Relaxed structures from a DFT study of the etch step (*Si)SiH2Cl + H(g) → *Si• + SiH3Cl(g) (H• breaking the last Si-Si back bond) on Si(111), with one H on each top Si atom

They can include metastable forms and reference structures, such as a clean host or a free molecule. Learned potentials proposed many of the starting structures, and made any amorphous part.

A slab (ClH20Si55, net moment 1 μB), relaxed in r2SCAN+rVV10 with the first 27 atoms held:
76
Lattice="11.531 0 0 -5.7655 9.9861 0 0 0 27.5" pbc="T T F"
H 1.922 1.11 6
H 5.765 1.11 6
H 9.609 1.11 6
H 0 4.438 6
H 3.844 4.438 6
H 7.687 4.438 6
H -1.922 7.767 6
H 1.922 7.767 6
H 5.766 7.767 6
Si 1.922 1.11 7.496
Si 5.765 1.11 7.496
Si 9.609 1.11 7.496
Si 0 4.438 7.496
Si 3.844 4.438 7.496
Si 7.687 4.438 7.496
Si -1.922 7.767 7.496
Si 1.922 7.767 7.496
Si 5.766 7.767 7.496
Si 0 0 8.28
Si 3.844 0 8.28
Si 7.687 0 8.28
Si -1.922 3.329 8.28
Si 1.922 3.329 8.28
Si 5.766 3.329 8.28
Si -3.844 6.657 8.28
Si 0 6.657 8.28
Si 3.844 6.657 8.28
Si -0.001 0.001 10.63
Si 3.845 0.001 10.629
Si 7.688 0 10.63
Si -1.921 3.327 10.63
Si 1.922 3.328 10.632
Si 5.765 3.327 10.631
Si -3.842 6.658 10.624
Si 0.002 6.657 10.629
Si 3.842 6.657 10.631
Si 0.001 2.219 11.422
Si 3.843 2.218 11.423
Si 7.688 2.218 11.419
Si -1.922 5.548 11.407
Si 1.922 5.547 11.423
Si 5.768 5.548 11.408
Si -3.843 8.876 11.407
Si 0.001 8.876 11.416
Si 3.844 8.876 11.418
Si 0.001 2.219 13.775
Si 3.843 2.213 13.779
Si 7.689 2.218 13.771
Si -1.921 5.55 13.753
Si 1.917 5.548 13.779
Si 5.77 5.549 13.756
Si -3.841 8.875 13.754
Si 0 8.875 13.767
Si 3.844 8.876 13.771
Si 1.919 1.099 14.535
Si 5.769 1.106 14.536
Si 9.611 1.108 14.535
Si -0.01 4.439 14.535
Si 3.848 4.439 14.528
Si 7.693 4.44 14.524
Si -1.923 7.765 14.524
Si 1.923 7.769 14.536
Si 5.771 7.768 14.524
H 1.916 1.061 16.027
H 5.772 1.098 16.032
H 9.609 1.106 16.03
H -0.045 4.455 16.027
H 7.703 4.451 16.019
H -1.928 7.761 16.019
H 1.918 7.774 16.032
H 5.786 7.772 16.019
Si 4.017 4.542 16.859
H 5.249 3.859 17.324
H 4.043 5.955 17.311
Cl 2.405 3.62 17.766
H 4.545 4.929 19.607
